Relaxed structures: P-3m1 Ag2F(10-10) on Pnma PtSi(011)

7 cells of Ag2F(10-10) on 3 of PtSi(011), with [0001] along [100]; the film is strained by +0.2% and −1.8% in the plane and +1.6% along its normal. The learned potential PET-MAD placed the film on the substrate, for up to three pairs of terminations. DFT then relaxed up to 6 Å on each side of the interface, with the rest of the substrate held and the rest of the film rigid, and the same atoms of each slab alone.

The interface (70 Ag, 35 F, 48 Pt and 48 Si atoms), relaxed in r2SCAN+rVV10:
201
Lattice="5.6106 0 0 0 20.8254 0 0 0 38.4" pbc="T T F"
Si 4.641 3.049 7.022
Si 3.775 6.523 7.026
Si 4.641 9.991 7.022
Si 3.775 13.465 7.026
Si 4.641 16.932 7.022
Si 3.775 20.407 7.026
Pt 2.801 1.65 7.835
Pt 5.607 5.12 7.838
Pt 2.801 8.592 7.835
Pt 5.607 12.062 7.838
Pt 2.801 15.534 7.835
Pt 5.607 19.004 7.838
Pt 5.565 1.035 8.073
Pt 2.845 4.506 8.069
Pt 5.565 7.977 8.073
Pt 2.845 11.448 8.069
Pt 5.565 14.919 8.073
Pt 2.845 18.39 8.069
Si 1.015 3.086 8.799
Si 1.785 6.558 8.804
Si 1.015 10.027 8.799
Si 1.785 13.499 8.804
Si 1.015 16.969 8.799
Si 1.785 20.441 8.804
Si 3.838 1.318 9.951
Si 4.578 4.788 9.954
Si 3.838 8.26 9.951
Si 4.578 11.73 9.954
Si 3.838 15.202 9.951
Si 4.578 18.672 9.954
Pt 2.805 3.368 10.821
Pt 5.609 6.839 10.824
Pt 2.805 10.31 10.821
Pt 5.609 13.781 10.824
Pt 2.805 17.251 10.821
Pt 5.609 20.723 10.824
Pt 0.022 2.785 11.085
Pt 2.782 6.256 11.083
Pt 0.022 9.727 11.085
Pt 2.782 13.198 11.083
Pt 0.022 16.669 11.085
Pt 2.782 20.14 11.083
Si 1.81 1.371 11.959
Si 0.995 4.842 11.959
Si 1.81 8.313 11.959
Si 0.995 11.784 11.959
Si 1.81 15.255 11.959
Si 0.995 18.725 11.959
Si 3.832 3.122 13.017
Si 4.593 6.597 13.01
Si 3.817 10.072 13.007
Si 4.597 13.56 13.016
Si 3.833 17.017 13.015
Si 4.616 20.483 13.03
Pt 5.584 8.661 13.849
Pt 2.831 19.063 13.836
Pt 5.598 1.708 13.906
Pt 2.833 5.186 13.871
Pt 2.824 12.139 13.854
Pt 5.604 15.623 13.881
Pt 2.805 1.128 14.148
Pt 0.015 4.606 14.136
Pt 2.797 8.08 14.173
Pt 5.604 11.55 14.157
Pt 2.818 15.032 14.183
Pt 0.009 18.507 14.223
Si 1.058 13.607 14.932
Si 1.794 3.181 15.004
Si 1.034 6.659 14.96
Si 1.752 10.13 14.961
Si 1.768 17.09 15.018
Si 1.084 20.525 15.033
Si 3.779 4.881 16.138
Si 4.564 8.334 16.126
Si 3.772 11.791 16.121
Si 4.633 1.383 16.174
Si 4.598 15.31 16.158
Si 3.836 18.758 16.165
Pt 2.816 -0.002 16.945
Pt 0.046 3.477 16.86
Pt 5.601 10.366 16.919
Pt 2.724 6.923 16.967
Pt 5.59 13.223 16.994
Pt 2.771 13.827 17.005
Pt 5.563 6.315 17.062
Pt 2.756 9.782 17.102
Pt 2.799 16.734 17.123
Pt 0.043 17.307 17.088
Pt 2.829 2.879 17.189
Pt 0.083 20.193 17.182
Si 1.035 1.478 17.933
Si 1.036 15.252 17.932
Si 1.726 4.924 17.975
Si 0.99 8.362 17.951
Si 1.707 11.806 17.957
Si 1.917 18.812 18.209
Ag 4.375 18.933 19.314
Ag 3.825 1.062 19.354
Ag 4.31 3.963 19.406
Ag 4.142 6.864 19.442
Ag 4.264 10.111 19.438
Ag 4.184 13.082 19.445
F 0.739 1.816 19.512
F 0.876 14.885 19.523
Ag 4.083 16.049 19.47
F 1.406 5.053 19.595
F 0.907 8.38 19.603
F 1.396 11.729 19.578
F 0.441 17.264 20.53
F 0.42 20.32 20.541
Ag 2.188 18.809 20.868
Ag 2.345 9.915 21.324
Ag 2.141 0.893 21.416
Ag 2.4 3.784 21.381
Ag 2.297 6.925 21.388
Ag 2.335 13.03 21.422
Ag 2.202 15.926 21.386
Ag 4.515 2.303 21.91
Ag 4.528 5.444 21.891
Ag 4.526 8.424 21.901
Ag 4.523 11.459 21.904
Ag 4.507 14.504 21.949
Ag 4.398 17.434 22.108
Ag 4.36 20.25 22.074
F 0.54 3.96 22.744
F 0.591 9.909 22.812
F 0.551 12.875 22.848
F 0.576 6.945 22.897
F 0.543 15.764 23.033
F 0.629 18.828 22.972
F 0.517 1.062 23.059
Ag 2.361 5.398 23.834
Ag 2.367 11.406 23.84
Ag 2.299 17.373 23.839
Ag 2.365 2.462 23.869
Ag 2.366 8.43 23.851
Ag 2.367 14.38 23.89
Ag 2.296 20.279 23.85
Ag 4.475 0.951 24.733
Ag 4.532 3.948 24.66
Ag 4.501 6.927 24.682
Ag 4.521 9.916 24.666
Ag 4.52 12.896 24.687
Ag 4.486 15.899 24.726
Ag 4.5 18.841 24.691
F 0.618 2.489 25.572
F 0.618 5.464 25.572
F 0.618 8.439 25.572
F 0.618 11.414 25.572
F 0.618 14.389 25.572
F 0.618 17.364 25.572
F 0.618 20.34 25.572
Ag 2.333 0.955 26.44
Ag 2.333 3.93 26.44
Ag 2.333 6.905 26.44
Ag 2.333 9.88 26.44
Ag 2.333 12.855 26.44
Ag 2.333 15.83 26.44
Ag 2.333 18.805 26.44
Ag 4.524 2.453 27.318
Ag 4.524 5.428 27.318
Ag 4.524 8.403 27.318
Ag 4.524 11.378 27.318
Ag 4.524 14.353 27.318
Ag 4.524 17.328 27.318
Ag 4.524 20.303 27.318
F 0.434 0.96 28.412
F 0.434 3.935 28.412
F 0.434 6.91 28.412
F 0.434 9.885 28.412
F 0.434 12.86 28.412
F 0.434 15.835 28.412
F 0.434 18.81 28.412
Ag 2.284 2.445 28.918
Ag 2.284 5.421 28.918
Ag 2.284 8.396 28.918
Ag 2.284 11.371 28.918
Ag 2.284 14.346 28.918
Ag 2.284 17.321 28.918
Ag 2.284 20.296 28.918
Ag 4.261 0.957 30.184
Ag 4.261 3.932 30.184
Ag 4.261 6.907 30.184
Ag 4.261 9.882 30.184
Ag 4.261 12.857 30.184
Ag 4.261 15.832 30.184
Ag 4.261 18.807 30.184
Ag 1.771 0.961 31.244
Ag 1.771 3.936 31.244
Ag 1.771 6.911 31.244
Ag 1.771 9.886 31.244
Ag 1.771 12.861 31.244
Ag 1.771 15.836 31.244
Ag 1.771 18.811 31.244
F 0.005 2.442 31.421
F 0.005 5.417 31.421
F 0.005 8.392 31.421
F 0.005 11.367 31.421
F 0.005 14.342 31.421
F 0.005 17.317 31.421
F 0.005 20.292 31.421

The strained slab of P-3m1 Ag2F(10-10) alone (70 Ag and 35 F atoms), relaxed in r2SCAN+rVV10:
105
Lattice="5.6106 0 0 0 20.8254 0 0 0 25.6" pbc="T T F"
F 1.284 2.476 6.931
F 1.274 5.453 6.946
F 1.272 8.424 6.949
F 1.279 11.401 6.938
F 1.27 14.376 6.95
F 1.273 17.349 6.947
F 1.279 20.325 6.937
Ag 5.126 0.991 7.161
Ag 5.125 3.959 7.161
Ag 5.114 6.937 7.162
Ag 5.119 9.916 7.161
Ag 5.117 12.885 7.16
Ag 5.114 15.865 7.16
Ag 5.119 18.843 7.161
Ag 2.621 0.989 8.188
Ag 2.621 3.964 8.188
Ag 2.614 6.939 8.202
Ag 2.617 9.914 8.194
Ag 2.616 12.889 8.195
Ag 2.614 15.864 8.198
Ag 2.617 18.839 8.193
Ag 4.591 2.478 9.466
Ag 4.592 5.449 9.465
Ag 4.591 8.429 9.465
Ag 4.59 11.403 9.466
Ag 4.591 14.377 9.464
Ag 4.59 17.355 9.464
Ag 4.591 20.33 9.465
F 0.84 0.99 9.989
F 0.84 3.965 9.991
F 0.832 6.941 10
F 0.837 9.915 9.996
F 0.836 12.891 9.995
F 0.833 15.866 9.998
F 0.836 18.84 9.995
Ag 2.364 2.477 11.054
Ag 2.364 5.453 11.054
Ag 2.364 8.428 11.054
Ag 2.363 11.404 11.054
Ag 2.364 14.379 11.053
Ag 2.363 17.354 11.054
Ag 2.363 20.329 11.053
Ag 4.52 0.998 11.949
Ag 4.52 3.972 11.95
Ag 4.52 6.947 11.948
Ag 4.52 9.923 11.95
Ag 4.519 12.899 11.949
Ag 4.52 15.874 11.949
Ag 4.52 18.849 11.949
F 0.616 2.507 12.814
F 0.616 5.482 12.814
F 0.616 8.457 12.814
F 0.616 11.432 12.814
F 0.616 14.407 12.814
F 0.616 17.382 12.814
F 0.616 20.357 12.814
Ag 2.331 0.973 13.682
Ag 2.331 3.948 13.682
Ag 2.331 6.923 13.682
Ag 2.331 9.898 13.682
Ag 2.331 12.873 13.682
Ag 2.331 15.848 13.682
Ag 2.331 18.823 13.682
Ag 4.522 2.471 14.56
Ag 4.522 5.446 14.56
Ag 4.522 8.421 14.56
Ag 4.522 11.396 14.56
Ag 4.522 14.371 14.56
Ag 4.522 17.346 14.56
Ag 4.522 20.321 14.56
F 0.432 0.977 15.654
F 0.432 3.952 15.654
F 0.432 6.928 15.654
F 0.432 9.903 15.654
F 0.432 12.878 15.654
F 0.432 15.853 15.654
F 0.432 18.828 15.654
Ag 2.282 2.463 16.16
Ag 2.282 5.439 16.16
Ag 2.282 8.413 16.16
Ag 2.282 11.389 16.16
Ag 2.282 14.364 16.16
Ag 2.282 17.339 16.16
Ag 2.282 20.314 16.16
Ag 4.259 0.975 17.426
Ag 4.259 3.95 17.426
Ag 4.259 6.925 17.426
Ag 4.259 9.9 17.426
Ag 4.259 12.875 17.426
Ag 4.259 15.85 17.426
Ag 4.259 18.825 17.426
Ag 1.769 0.979 18.486
Ag 1.769 3.954 18.486
Ag 1.769 6.929 18.486
Ag 1.769 9.904 18.486
Ag 1.769 12.879 18.486
Ag 1.769 15.854 18.486
Ag 1.769 18.829 18.486
F 0.003 2.46 18.663
F 0.003 5.435 18.663
F 0.003 8.41 18.663
F 0.003 11.385 18.663
F 0.003 14.36 18.663
F 0.003 17.335 18.663
F 0.003 20.31 18.663
